Relaxed surfaces of La3SnN (P63/mmc)

Miller indices refer to the conventional cell with roughly a = 7.2 Å, c = 17.9 Å. A slab's termination, or an adsorbate's site, needn't be the most stable one. Unless it was free, the lattice is the bulk crystal's, which may come from another functional.

A (10-11) slab (72 La, 24 N and 24 Sn atoms, net moment 11.7 μB), relaxed in r2SCAN:
120
Lattice="14.4304 0 0 3.6076 18.9123 0 0 0 27.4353" pbc="T T F"
La 7.226 15.826 8.418
La 14.42 15.826 8.409
N 14.429 8.478 8.466
Sn 3.618 16.12 8.704
Sn 10.813 16.129 8.702
La 12.581 9.541 9.043
La 14.431 6.335 9.051
La 1.841 9.546 9.055
La 1.688 3.137 9.323
La 12.742 3.135 9.323
La 5.506 3.171 9.303
La 8.926 3.17 9.303
La 7.214 6.287 9.269
La 5.37 9.637 9.29
La 9.059 9.638 9.284
Sn 3.655 6.345 9.405
Sn 10.774 6.345 9.403
La 3.629 12.818 9.363
La 10.801 12.824 9.357
Sn 7.215 12.607 9.547
Sn 14.43 12.616 9.543
N 7.216 1.514 9.888
N 14.43 1.453 9.887
La 5.358 18.572 10.192
La 9.073 18.59 10.198
La 12.573 18.588 10.195
La 16.288 18.57 10.189
N 7.223 16.775 10.504
N 14.423 16.775 10.492
N 14.43 4.304 10.726
N 7.215 4.395 10.726
N 3.716 10.445 10.704
N 10.714 10.445 10.697
La 5.423 15.123 11.415
La 9.01 15.128 11.422
La 12.631 15.12 11.398
La 16.228 15.115 11.391
N 3.613 13.365 11.823
N 10.818 13.363 11.815
Sn 3.601 2.197 12.118
Sn 10.829 2.193 12.115
La 1.784 5.305 12.238
La 12.646 5.303 12.237
La 3.601 8.415 12.22
Sn 7.215 8.446 12.175
La 10.83 8.413 12.215
Sn 14.431 8.452 12.211
La 12.546 11.552 12.221
La 16.317 11.557 12.232
La 7.215 2.215 12.256
La 14.432 2.159 12.287
La 5.396 5.302 12.269
La 9.035 5.3 12.267
La 5.367 11.595 12.329
La 9.062 11.592 12.321
La 7.198 17.608 13.134
La 14.446 17.583 13.133
Sn 3.608 17.642 13.182
Sn 10.821 17.639 13.159
N 3.567 6.359 13.719
N 10.863 6.36 13.716
La 3.592 14.048 14.302
Sn 7.217 13.992 14.276
La 10.84 14.023 14.301
Sn 14.43 13.989 14.253
La 5.368 1.127 15.114
La 9.064 1.124 15.106
La 14.429 10.56 15.148
La 1.884 1.167 15.214
La 12.543 1.162 15.204
La 3.601 4.305 15.22
La 10.83 4.304 15.216
Sn 14.43 4.267 15.224
La 1.784 7.415 15.199
La 5.395 7.419 15.168
La 9.035 7.417 15.166
La 12.646 7.414 15.197
La 7.216 10.504 15.18
Sn 7.215 4.273 15.26
Sn 3.601 10.526 15.32
Sn 10.829 10.521 15.318
N 7.22 18.268 15.62
N 14.425 18.266 15.613
La 5.407 16.511 16.038
La 9.027 16.504 16.014
La 12.615 16.509 16.02
La 16.24 16.516 16.044
N 3.717 2.274 16.739
N 10.715 2.274 16.731
N 7.216 8.324 16.709
N 14.43 8.415 16.709
N 3.615 14.857 16.944
N 10.815 14.856 16.931
La 5.465 13.044 17.24
La 8.965 13.042 17.237
La 12.68 13.059 17.243
La 16.18 13.062 17.247
N 7.214 11.205 17.547
N 14.431 11.266 17.549
Sn 7.215 0.112 17.889
Sn 14.431 0.102 17.892
Sn 3.657 6.374 18.032
Sn 10.775 6.373 18.03
La 9.06 3.082 18.145
La 5.505 9.549 18.132
La 8.925 9.548 18.132
La 12.742 9.582 18.112
La 16.119 9.584 18.112
La 7.237 18.807 18.078
La 14.409 18.813 18.073
La 5.371 3.08 18.151
La 7.217 6.432 18.166
La 1.849 3.178 18.392
La 12.589 3.173 18.38
La 14.43 6.384 18.384
Sn 7.225 15.502 18.734
Sn 14.42 15.511 18.731
N 14.432 4.241 18.969
La 3.618 15.805 19.027
La 10.812 15.805 19.017

A (10-13) slab (54 La, 18 N and 18 Sn atoms, net moment 5.7 μB), relaxed in r2SCAN with the first 34 atoms held:
90
Lattice="7.2152 0 0 3.6076 25.8849 0 0 0 28.5851" pbc="T T F"
La 1.81 1.895 12.129
La 5.406 1.895 12.129
La 1.798 10.541 12.147
La 5.417 10.541 12.147
N 7.215 12.31 12.499
La 5.417 14.079 12.852
La 9.013 14.079 12.852
La 5.406 22.724 12.87
La 9.025 22.724 12.87
N 3.608 15.827 13.173
Sn 3.608 4.707 13.577
La 7.215 4.678 13.604
La 5.377 17.635 13.59
La 9.053 17.635 13.59
N 7.215 2.13 13.891
La 3.608 8.271 14.308
Sn 7.215 8.255 14.283
La 3.608 25.51 14.29
Sn 7.215 25.535 14.307
N 3.608 22.989 14.654
Sn 3.608 11.839 15.025
La 7.215 11.823 14.999
Sn 7.215 20.444 15.001
La 3.608 20.469 15.017
N 3.608 17.964 15.417
La 1.769 2.459 15.717
La 5.446 2.459 15.717
La 3.608 15.416 15.704
Sn 7.215 15.387 15.731
N 7.215 4.267 16.135
La 5.406 23.255 16.438
La 9.025 23.255 16.438
La 1.81 6.015 16.456
La 5.406 6.015 16.456
La 9.311 15.35 7.976
La 6.196 6.466 8.14
N 3.373 17.022 8.343
La 9.189 18.982 8.42
La 5.645 18.17 8.465
La 1.843 1.327 8.706
La 5.37 1.396 8.715
N 7.047 20.049 8.929
La 5.614 21.935 9.165
N 4.335 6.702 9.253
La 3.629 9.038 9.311
La 9.031 22.382 9.41
Sn 7.241 9.231 9.522
La 3.538 4.394 9.896
Sn 7.251 4.064 10.082
La 7.122 12.706 10.051
Sn 3.538 12.834 10.114
N 3.599 1.728 10.204
Sn 7.323 16.303 10.719
Sn 3.621 25.018 10.68
La 3.723 16.334 10.767
La 7.232 24.984 10.879
N 7.191 22.373 10.995
Sn 3.614 19.95 11.319
La 7.264 19.875 11.424
La 1.782 6.963 11.493
La 5.377 6.928 11.594
N 3.609 8.73 11.664
La 8.874 18.1 17.023
N 3.597 7.751 17.057
La 1.782 9.611 17.182
La 5.4 9.613 17.178
La 5.35 18.164 17.203
N 7.199 11.319 17.631
La 3.729 0.22 17.798
Sn 0.08 0.177 17.95
La 5.419 13.262 17.95
La 9.008 13.265 18.013
N 7.232 23.434 18.289
Sn 3.535 3.715 18.438
Sn 3.606 21.053 18.512
La 7.059 3.88 18.602
La 7.161 20.87 18.66
Sn 7.2 7.323 19.008
Sn 3.581 16.025 19.089
N 7.757 18.473 19.173
La 3.585 7.348 19.349
N 7.206 13.628 19.504
Sn 3.605 10.845 19.671
La 7.094 15.942 19.797
La 5.397 23.772 19.909
La 7.183 11.235 20.025
La 8.817 24.125 20.048
N 6.96 25.602 20.278
La 9.538 18.683 20.476
La 2.196 1.472 20.67

A (10-10) slab (36 La, 12 N and 12 Sn atoms, net moment 0.9 μB), relaxed in r2SCAN:
60
Lattice="7.2152 0 0 0 17.8503 0 0 0 28.0973" pbc="T T F"
La 1.59 4.463 7.899
La 5.625 4.463 7.899
N 0 3.006 8.968
N 0 5.919 8.968
La 3.608 10.692 9.015
La 3.608 16.083 9.015
Sn 0 10.34 9.224
Sn 0 16.435 9.224
La 1.751 1.405 9.808
La 5.464 1.405 9.808
La 1.751 7.52 9.808
La 5.464 7.52 9.808
N 3.608 9.13 10.672
N 3.608 17.645 10.672
Sn 3.608 4.463 10.78
La 0 13.388 10.866
La 0 4.463 11.029
Sn 3.608 13.388 11.128
La 1.804 10.408 12.081
La 5.411 10.408 12.081
La 1.804 16.367 12.081
La 5.411 16.367 12.081
La 3.608 1.448 12.906
Sn 0 1.484 12.949
Sn 0 7.441 12.949
La 3.608 7.477 12.906
N 0 11.835 13.096
N 0 14.94 13.096
La 1.888 4.463 14.006
La 5.327 4.463 14.006
La 1.719 13.388 14.091
La 5.496 13.388 14.091
N 3.608 2.91 15.002
N 3.608 6.015 15.002
Sn 3.608 10.409 15.149
Sn 3.608 16.367 15.149
La 0 10.374 15.191
La 0 16.402 15.191
La 1.803 1.483 16.017
La 5.412 1.483 16.017
La 1.803 7.442 16.017
La 5.412 7.442 16.017
Sn 0 4.463 16.969
La 3.608 13.388 17.068
La 3.608 4.463 17.231
Sn 0 13.388 17.318
N 0 0.205 17.426
N 0 8.72 17.426
La 1.856 10.33 18.289
La 5.359 10.33 18.289
La 1.856 16.445 18.289
La 5.359 16.445 18.289
Sn 3.608 1.415 18.873
Sn 3.608 7.51 18.873
La 0 1.767 19.082
La 0 7.158 19.082
N 3.608 11.931 19.129
N 3.608 14.844 19.129
La 2.018 13.388 20.198
La 5.198 13.388 20.198

A (11-24) slab (72 La, 24 N and 24 Sn atoms, net moment 7 μB), relaxed in r2SCAN with the first 44 atoms held:
120
Lattice="12.4971 0 0 0 22.9536 0 0 0 27.8129" pbc="T T F"
La 5.21 6.95 12.033
La 11.459 6.957 12.024
La 1.038 18.434 12.024
La 7.287 18.427 12.033
N 6.249 4.673 12.504
Sn 0 10.411 12.504
La 6.209 10.411 12.504
N 6.249 16.15 12.504
Sn 0 21.888 12.504
La 6.288 21.888 12.504
La 1.038 2.388 12.984
La 7.287 2.395 12.975
La 5.21 13.872 12.975
La 11.459 13.865 12.984
Sn 2.083 5.843 13.45
La 8.325 5.82 13.431
La 4.172 17.297 13.431
Sn 10.414 17.32 13.45
N 8.331 0.139 13.478
N 4.166 11.616 13.478
La 3.144 9.299 13.88
La 9.393 9.256 13.933
La 3.104 20.732 13.933
La 9.353 20.776 13.88
N 10.414 6.938 14.335
N 2.083 18.415 14.335
Sn 4.166 1.235 14.363
La 10.421 1.258 14.382
La 2.076 12.734 14.382
Sn 8.331 12.712 14.363
La 5.21 4.689 14.829
La 11.459 4.682 14.838
La 1.038 16.159 14.838
La 7.287 16.166 14.829
N 0 2.405 15.309
Sn 6.249 8.143 15.309
La 12.457 8.143 15.309
N 0 13.882 15.309
La 0.04 19.62 15.309
Sn 6.249 19.62 15.309
La 1.038 0.127 15.78
La 7.287 0.12 15.789
La 5.21 11.597 15.789
La 11.459 11.604 15.78
La 8.495 10.845 7.741
La 4.002 22.322 7.741
La 3.389 2.663 8.504
La 9.108 14.14 8.504
N 10.333 11.132 8.874
N 2.164 22.608 8.874
La 11.151 8.735 9.027
La 1.346 20.212 9.027
Sn 4.076 5.825 9.142
Sn 8.421 17.302 9.142
La 5.359 9.044 9.252
La 7.138 20.521 9.252
La 0.33 1.044 9.504
La 12.167 12.52 9.504
Sn 6.087 1.156 9.831
Sn 6.41 12.633 9.831
N 0.065 7.071 9.892
N 12.432 18.547 9.892
La 0.847 4.818 9.96
La 11.65 16.295 9.96
La 7.214 4.655 10.217
La 5.283 16.131 10.217
N 2.058 2.347 10.549
La 2.057 8.232 10.522
N 10.439 13.824 10.549
La 10.44 19.708 10.522
Sn 8.275 8.114 10.779
Sn 4.223 19.591 10.779
La 9.215 0.205 11.082
La 3.282 11.682 11.082
La 9.401 11.464 11.203
La 3.096 22.941 11.203
N 4.286 9.298 11.253
N 8.211 20.775 11.253
Sn 10.416 3.494 11.624
Sn 2.081 14.97 11.624
La 4.087 3.534 11.69
La 8.41 15.011 11.69
La 2.161 3.543 16.123
La 10.336 15.02 16.123
Sn 8.329 3.584 16.189
Sn 4.168 15.061 16.189
La 3.153 7.09 16.61
N 10.534 9.256 16.56
La 9.344 18.567 16.61
N 1.963 20.733 16.56
La 9.531 6.872 16.731
La 2.966 18.349 16.731
Sn 2.026 10.44 17.034
Sn 10.471 21.917 17.034
N 4.191 4.73 17.263
La 8.305 10.323 17.291
N 8.306 16.207 17.263
La 4.192 21.8 17.291
La 11.532 2.423 17.595
La 0.965 13.9 17.595
N 6.184 0.007 17.921
La 5.401 2.259 17.853
N 6.313 11.484 17.921
La 7.096 13.736 17.853
Sn 0.162 5.921 17.982
Sn 12.336 17.398 17.982
La 5.918 6.034 18.309
La 6.579 17.511 18.309
La 11.608 9.511 18.561
La 0.89 20.987 18.561
Sn 2.173 1.252 18.671
Sn 10.324 12.729 18.671
La 4.903 9.819 18.786
La 7.594 21.296 18.786
N 4.084 7.423 18.939
N 8.413 18.899 18.939
La 2.859 4.414 19.309
La 9.638 15.891 19.309
La 2.246 7.709 20.072
La 10.251 19.186 20.072

A (11-24) slab (72 La, 24 N and 24 Sn atoms, net moment 7.8 μB), relaxed in r2SCAN with the first 44 atoms held:
120
Lattice="12.4971 0 0 0 22.9536 0 0 0 26.8084" pbc="T T F"
La 5.21 4.689 11.522
La 11.459 4.682 11.53
La 1.038 16.159 11.53
La 7.287 16.166 11.522
N 0 2.405 12.001
Sn 6.249 8.143 12.001
La 12.457 8.143 12.001
N 0 13.882 12.001
La 0.04 19.62 12.001
Sn 6.249 19.62 12.001
La 1.038 0.127 12.472
La 7.287 0.12 12.481
La 5.21 11.597 12.481
La 11.459 11.604 12.472
La 2.076 3.552 12.929
Sn 8.331 3.575 12.947
La 10.421 15.029 12.929
Sn 4.166 15.052 12.947
N 10.414 9.348 12.976
N 2.083 20.825 12.976
La 3.144 6.987 13.431
La 9.393 7.031 13.377
La 3.104 18.508 13.377
La 9.353 18.464 13.431
N 4.166 4.67 13.833
N 8.331 16.147 13.833
Sn 2.083 10.444 13.861
La 8.325 10.466 13.88
La 4.172 21.943 13.88
Sn 10.414 21.92 13.861
La 5.21 2.414 14.336
La 11.459 2.421 14.327
La 1.038 13.898 14.327
La 7.287 13.891 14.336
N 6.249 0.137 14.807
Sn 0 5.875 14.807
La 6.209 5.875 14.807
N 6.249 11.614 14.807
Sn 0 17.352 14.807
La 6.288 17.352 14.807
La 5.21 9.336 15.278
La 11.459 9.329 15.287
La 1.038 20.806 15.287
La 7.287 20.813 15.278
La 3.043 11.163 7.943
La 9.454 22.64 7.943
La 4.376 3.534 8.312
La 8.121 15.011 8.312
La 4.785 7.022 8.443
N 4.335 9.232 8.387
La 7.712 18.499 8.443
N 8.162 20.709 8.387
Sn 10.393 3.534 8.614
Sn 2.105 15.011 8.614
La 11.736 6.846 8.755
La 0.762 18.323 8.755
N 6.036 4.65 9.18
La 6.191 10.431 9.229
N 6.461 16.127 9.18
La 6.306 21.908 9.229
Sn 0.104 10.385 9.432
Sn 12.393 21.862 9.432
La 7.444 2.444 9.644
La 5.053 13.921 9.644
La 0.885 2.304 9.712
La 11.612 13.781 9.712
La 8.252 5.871 9.929
La 4.245 17.347 9.929
N 8.325 0.12 10.066
N 4.172 11.596 10.066
Sn 2.131 5.761 10.235
Sn 10.366 17.237 10.235
La 9.534 9.362 10.604
La 2.963 20.839 10.604
N 10.509 6.991 10.675
La 3.141 9.221 10.693
N 1.989 18.468 10.675
La 9.356 20.698 10.693
Sn 4.168 1.297 11.012
Sn 8.329 12.774 11.012
La 10.379 1.206 11.153
La 2.118 12.683 11.153
La 8.367 1.336 15.656
La 4.131 12.813 15.656
Sn 2.081 1.244 15.797
Sn 10.417 12.721 15.797
La 9.39 4.797 16.116
N 4.26 7.027 16.134
La 3.108 16.274 16.116
N 8.237 18.504 16.134
La 3.285 4.656 16.204
La 9.212 16.133 16.204
Sn 8.379 8.258 16.573
Sn 4.118 19.735 16.573
N 10.42 2.422 16.743
N 2.077 13.899 16.743
La 2.004 8.148 16.88
La 10.493 19.624 16.88
La 5.363 0.237 17.096
La 7.134 11.714 17.096
La 11.302 0.097 17.165
La 1.195 11.574 17.165
Sn 6.352 3.633 17.377
Sn 6.145 15.11 17.377
La 12.44 3.587 17.58
N 12.285 9.368 17.629
La 0.057 15.064 17.58
N 0.212 20.845 17.629
La 5.487 7.172 18.053
La 7.01 18.649 18.053
Sn 4.144 10.484 18.194
Sn 8.353 21.961 18.194
N 10.584 4.786 18.421
La 11.033 6.997 18.365
N 1.913 16.263 18.421
La 1.464 18.473 18.365
La 10.625 10.484 18.497
La 1.872 21.961 18.497
La 9.292 2.855 18.865
La 3.205 14.332 18.865

A (20-23) slab (72 La, 24 N and 24 Sn atoms, net moment 10 μB), relaxed in r2SCAN with the first 45 atoms held:
120
Lattice="7.2152 0 0 3.6076 40.3228 0 0 0 26.4804" pbc="T T F"
N 3.608 34.513 11.313
La 1.81 5.821 11.535
La 5.406 5.821 11.535
Sn 7.215 12.535 11.536
La 7.215 25.977 11.543
La 5.406 32.724 11.546
La 9.025 32.724 11.546
La 3.608 12.558 11.555
Sn 3.608 26.006 11.551
N 7.215 30.966 11.803
Sn 3.608 8.948 12.004
La 7.215 8.93 12.04
La 5.446 29.119 11.987
La 8.985 29.119 11.987
N 3.608 0.481 12.264
N 7.215 23.706 12.696
N 7.215 6.608 13.128
La 1.769 18.293 13.405
La 5.446 18.293 13.405
Sn 3.608 38.464 13.387
La 7.215 38.483 13.352
N 7.215 16.447 13.589
La 1.81 14.688 13.846
La 5.406 14.688 13.846
Sn 3.608 21.406 13.841
La 7.215 21.435 13.848
La 3.608 34.854 13.837
La 1.798 1.269 13.857
La 5.417 1.269 13.857
Sn 7.215 34.877 13.856
N 3.608 12.899 14.079
Sn 3.608 4.393 14.317
La 7.215 4.363 14.31
La 1.81 11.111 14.312
La 5.406 11.111 14.312
La 5.417 24.529 14.301
La 9.013 24.529 14.301
Sn 3.608 31.244 14.302
La 7.215 31.267 14.321
N 7.215 9.352 14.569
La 1.769 7.505 14.753
La 5.446 7.505 14.753
La 3.608 27.639 14.806
Sn 7.215 27.657 14.771
N 7.215 19.19 15.03
La 7.215 0.706 7.74
La 1.902 21.123 7.87
La 5.313 21.123 7.87
Sn 3.608 1.115 8.069
N 3.608 19.383 8.172
La 1.829 4.112 8.303
La 5.386 4.112 8.303
La 1.806 17.548 8.276
La 5.409 17.548 8.276
La 3.608 24.258 8.254
La 7.215 37.777 8.304
Sn 7.215 24.323 8.421
N 7.215 15.804 8.641
Sn 3.608 37.786 8.601
La 1.803 14.029 8.746
La 5.413 14.029 8.746
La 3.608 7.186 8.751
La 5.453 27.575 8.771
La 8.978 27.575 8.771
La 3.608 34.249 8.833
Sn 7.215 7.283 8.893
N 3.608 12.145 9.055
Sn 7.215 34.273 9.099
La 1.851 10.489 9.213
La 5.364 10.489 9.213
La 7.215 30.74 9.251
N 3.608 22.154 9.431
Sn 3.608 30.547 9.388
N 3.608 4.991 9.815
N 7.215 28.21 10.275
Sn 7.215 19.75 10.498
N 7.215 38.092 10.596
La 3.608 19.761 10.654
La 5.415 39.958 10.652
La 9.016 39.958 10.652
Sn 7.215 2.73 10.964
Sn 3.608 16.142 10.971
La 3.608 2.757 11.112
La 7.215 16.123 11.106
La 5.421 22.879 11.085
La 9.009 22.879 11.085
La 5.405 36.334 11.12
La 9.025 36.334 11.12
N 7.215 2.161 15.422
Sn 3.608 16.834 15.938
N 3.608 25.351 15.936
La 7.215 16.662 16.115
Sn 7.215 13.158 16.311
N 3.608 35.126 16.272
Sn 7.215 40.202 16.425
La 5.318 36.964 16.46
La 9.112 36.964 16.46
La 3.608 13.198 16.563
La 5.393 33.326 16.654
La 9.037 33.326 16.654
Sn 3.608 9.673 16.77
La 5.461 19.881 16.817
La 8.969 19.881 16.817
N 7.215 31.606 16.75
Sn 7.215 23.134 16.935
La 3.608 40.291 16.902
La 7.215 9.696 17.025
La 5.405 29.837 17.12
La 9.026 29.837 17.12
La 1.831 3.173 17.216
La 5.384 3.173 17.216
N 3.608 38.097 17.215
Sn 7.215 6.116 17.315
La 3.608 23.059 17.297
N 3.608 28.063 17.251
N 3.608 20.859 17.527
La 5.311 26.27 17.525
La 9.119 26.27 17.525
N 3.608 4.271 18.064
La 3.608 6.424 18.083

A (10-12) slab (36 La, 12 N and 12 Sn atoms, net moment 3.8 μB), relaxed in r2SCAN with the first 26 atoms held:
60
Lattice="7.2152 0 0 0 21.7901 0 0 0 25.036" pbc="T T F"
N 3.608 20.742 10.417
Sn 3.608 7.383 11.234
Sn 0 11.001 11.225
La 3.608 11.022 11.247
La 0 14.64 11.222
Sn 3.608 14.661 11.244
Sn 0 18.278 11.234
La 3.608 18.301 11.202
La 0 7.361 11.267
N 0 4.92 12.052
La 1.798 21.321 12.097
La 5.417 21.321 12.097
La 0 2.543 12.939
Sn 3.608 2.571 12.95
N 0 0.144 13.794
La 1.769 5.603 13.777
La 5.446 5.603 13.777
N 0 7.458 13.829
La 1.81 9.235 13.798
La 5.406 9.235 13.798
N 3.608 11.039 13.794
La 1.81 12.843 13.789
La 5.406 12.843 13.789
N 0 14.62 13.758
La 1.769 16.475 13.81
La 5.446 16.475 13.81
La 3.608 5.702 7.552
Sn 0 6.338 8.068
La 1.803 16.401 8.624
La 5.412 16.401 8.624
La 1.87 9.22 8.677
La 5.345 9.22 8.677
N 3.608 10.956 8.712
La 1.814 12.83 8.671
La 5.401 12.83 8.671
N 3.608 18.202 8.727
La 1.903 20.014 8.686
La 5.312 20.014 8.686
N 3.608 3.948 8.844
N 0 14.629 8.759
La 3.608 1.397 9.382
Sn 0 1.175 9.645
La 1.692 4.279 10.243
La 5.523 4.279 10.243
La 0 19.532 14.488
Sn 3.608 19.504 14.701
La 1.795 0.838 15.715
La 5.42 0.838 15.715
N 0 17.154 15.659
Sn 0 11.018 16.045
Sn 0 3.835 16.129
Sn 3.608 7.481 16.05
Sn 3.608 14.813 16.237
La 0 7.484 16.309
La 3.608 11.019 16.289
La 0 14.512 16.323
N 3.608 1.838 16.593
La 3.608 3.995 16.823
La 1.79 17.655 17.062
La 5.426 17.655 17.062

A (10-13) slab (54 La, 18 N and 18 Sn atoms, net moment 5.6 μB), relaxed in r2SCAN with the first 30 atoms held:
90
Lattice="7.2152 0 0 3.6076 25.8849 0 0 0 28.163" pbc="T T F"
N 7.215 4.267 12.129
La 1.81 6.015 12.45
La 5.406 6.015 12.45
La 5.406 23.255 12.432
La 9.025 23.255 12.432
N 3.608 7.784 12.802
La 1.81 9.553 13.155
La 5.406 9.553 13.155
La 5.417 18.199 13.173
La 9.013 18.199 13.173
N 7.215 11.302 13.476
La 3.608 0.153 13.907
Sn 7.215 0.182 13.88
La 5.446 13.11 13.893
La 8.985 13.11 13.893
N 7.215 23.49 14.194
Sn 3.608 3.73 14.585
La 7.215 3.746 14.611
Sn 3.608 21.01 14.61
La 7.215 20.985 14.593
N 7.215 18.464 14.957
La 3.608 7.298 15.302
Sn 7.215 7.314 15.328
Sn 3.608 15.918 15.304
La 7.215 15.944 15.32
N 7.215 13.439 15.72
Sn 3.608 10.862 16.034
La 7.215 10.891 16.007
La 5.446 23.819 16.02
La 8.985 23.819 16.02
La 1.726 10.474 8.018
La 5.489 10.474 8.018
La 1.787 1.906 8.315
La 5.428 1.906 8.315
N 3.608 9.365 8.281
N 7.215 12.363 8.683
La 5.405 14.087 8.832
La 9.025 14.087 8.832
La 5.378 22.752 8.973
La 9.053 22.752 8.973
N 3.608 15.762 9.244
La 5.283 17.622 9.568
La 9.147 17.622 9.568
Sn 3.608 4.479 9.663
La 7.215 4.811 9.651
N 7.215 2.153 9.807
La 3.608 8.015 10.093
Sn 7.215 25.498 10.287
Sn 7.215 8.357 10.36
N 3.608 22.955 10.497
La 3.608 25.536 10.495
Sn 7.215 20.478 10.932
La 7.215 11.825 11.022
Sn 3.608 11.888 10.989
La 3.608 20.466 11.169
N 3.608 17.913 11.337
Sn 7.215 15.447 11.61
La 1.759 2.445 11.779
La 5.456 2.445 11.779
La 3.608 15.382 11.764
La 1.788 1.493 16.726
La 5.427 1.493 16.726
La 5.387 18.758 16.716
La 9.043 18.758 16.716
N 7.215 25.559 16.691
N 7.215 3.203 17.334
La 1.808 5.063 17.494
La 5.407 5.063 17.494
La 5.49 13.623 17.65
La 8.94 13.623 17.65
N 3.608 6.754 17.954
Sn 7.215 21.466 18.195
La 1.814 8.725 18.323
La 5.401 8.725 18.323
La 3.608 21.77 18.332
N 3.608 19.003 18.626
Sn 3.608 25.17 18.629
Sn 7.215 16.605 18.81
La 7.215 25.151 18.974
N 3.608 13.723 19.063
La 3.608 16.168 19.062
Sn 3.608 2.784 19.302
Sn 7.215 11.365 19.366
La 7.215 2.762 19.642
N 3.608 9.11 19.79
Sn 7.215 6.289 19.981
La 3.608 11.492 20.097
La 5.376 19.182 20.13
La 9.054 19.182 20.13
La 3.608 6.666 20.329

A (10-12) slab (36 La, 12 N and 12 Sn atoms, net moment 5.4 μB), relaxed in r2SCAN with the first 28 atoms held:
60
Lattice="7.2152 0 0 0 21.7901 0 0 0 25.8775" pbc="T T F"
N 3.608 3.728 11.242
La 1.838 9.187 11.226
La 5.377 9.187 11.226
La 1.798 12.819 11.247
La 5.417 12.819 11.247
N 0 14.623 11.242
La 1.798 16.426 11.238
La 5.417 16.426 11.238
N 3.608 18.204 11.207
N 3.608 11.042 11.278
La 1.838 20.059 11.259
La 5.377 20.059 11.259
Sn 0 1.301 12.086
La 3.608 1.329 12.097
La 1.81 4.341 12.939
La 5.406 4.341 12.939
N 3.608 20.742 12.984
La 0 7.361 13.834
Sn 3.608 7.383 13.802
Sn 0 11.001 13.792
La 3.608 11.022 13.814
La 0 14.64 13.789
Sn 3.608 14.661 13.811
Sn 0 18.278 13.802
La 3.608 18.301 13.769
N 0 4.92 14.619
La 1.798 21.321 14.665
La 5.417 21.321 14.665
La 6.055 8.035 8.056
La 7.192 21.646 8.181
N 7.205 1.999 8.429
La 3.595 10.905 8.748
La 7.199 14.634 8.735
La 3.606 18.182 8.726
Sn 3.614 0.016 8.895
Sn 0.022 11.035 8.893
Sn 3.615 14.631 8.99
Sn 0.005 18.186 8.996
N 4.232 8.555 9.153
La 1.802 2.953 9.367
La 5.407 3.008 9.361
La 3.549 6.193 10.288
Sn 0.004 6.085 10.459
Sn 3.621 2.632 15.441
La 7.151 2.459 15.672
La 1.682 5.613 16.348
La 5.511 5.68 16.333
N 0.012 7.47 16.314
N 3.63 11.059 16.283
N 7.21 14.742 16.31
La 5.471 16.471 16.338
La 1.828 9.25 16.386
La 5.441 9.298 16.424
La 1.805 12.829 16.357
La 5.405 12.867 16.39
La 1.718 16.442 16.425
N 0.62 0.274 16.809
Sn 3.58 19.485 17.045
La 7.09 19.906 17.292
La 2.528 0.746 17.865

A (11-20) slab (54 La, 18 N and 18 Sn atoms, net moment 13.2 μB), relaxed in r2SCAN:
90
Lattice="12.4971 0 0 0 17.8503 0 0 0 26.4742" pbc="T T F"
La 7.319 1.523 7.997
La 9.473 4.463 7.956
La 7.319 7.402 7.997
La 5.178 10.449 7.997
La 3.024 13.388 7.956
La 5.178 16.327 7.997
La 10.637 1.378 9.482
N 8.313 2.871 9.524
N 8.313 6.054 9.524
La 10.637 7.547 9.482
La 1.86 10.304 9.482
N 4.184 11.796 9.524
N 4.184 14.979 9.524
La 1.86 16.472 9.482
Sn 4.335 1.405 9.685
La 6.246 4.463 9.719
Sn 4.335 7.52 9.685
Sn 8.162 10.331 9.685
La 6.251 13.388 9.719
Sn 8.162 16.445 9.685
Sn 12.305 4.463 9.836
Sn 0.192 13.388 9.836
N 0 0 9.956
N 0 8.925 9.956
La 1.15 1.524 11.369
La 3.022 4.463 11.377
La 9.314 4.463 11.447
La 1.15 7.401 11.369
La 11.347 10.449 11.369
La 3.183 13.388 11.447
La 9.475 13.388 11.377
La 11.347 16.326 11.369
La 7.378 1.465 11.509
La 7.378 7.46 11.509
La 5.119 10.39 11.509
La 5.119 16.385 11.509
N 6.249 0 13.237
Sn 10.433 1.489 13.237
La 4.235 1.562 13.237
N 2.113 2.959 13.237
La 0.032 4.463 13.237
Sn 6.242 4.463 13.237
N 2.113 5.966 13.237
La 4.235 7.363 13.237
Sn 10.433 7.437 13.237
N 6.249 8.925 13.237
Sn 2.065 10.414 13.237
La 8.262 10.487 13.237
N 10.385 11.884 13.237
Sn 6.255 13.388 13.237
La 12.465 13.388 13.237
N 10.385 14.891 13.237
La 8.262 16.288 13.237
Sn 2.065 16.362 13.237
La 7.378 1.465 14.965
La 9.314 4.463 15.028
La 7.378 7.46 14.965
La 5.119 10.39 14.965
La 3.183 13.388 15.028
La 5.119 16.385 14.965
La 1.15 1.524 15.105
La 3.022 4.463 15.098
La 1.15 7.401 15.105
La 11.347 10.449 15.105
La 9.475 13.388 15.098
La 11.347 16.326 15.105
N 0 0 16.518
N 0 8.925 16.518
Sn 12.305 4.463 16.638
Sn 0.192 13.388 16.638
Sn 4.335 1.405 16.789
La 6.246 4.463 16.755
Sn 4.335 7.52 16.789
Sn 8.162 10.331 16.789
La 6.251 13.388 16.755
Sn 8.162 16.445 16.789
La 10.637 1.378 16.993
N 8.313 2.871 16.95
N 8.313 6.054 16.95
La 10.637 7.547 16.993
La 1.86 10.304 16.993
N 4.184 11.796 16.95
N 4.184 14.979 16.95
La 1.86 16.472 16.993
La 7.319 1.523 18.477
La 9.473 4.463 18.518
La 7.319 7.402 18.477
La 5.178 10.449 18.477
La 3.024 13.388 18.518
La 5.178 16.327 18.477
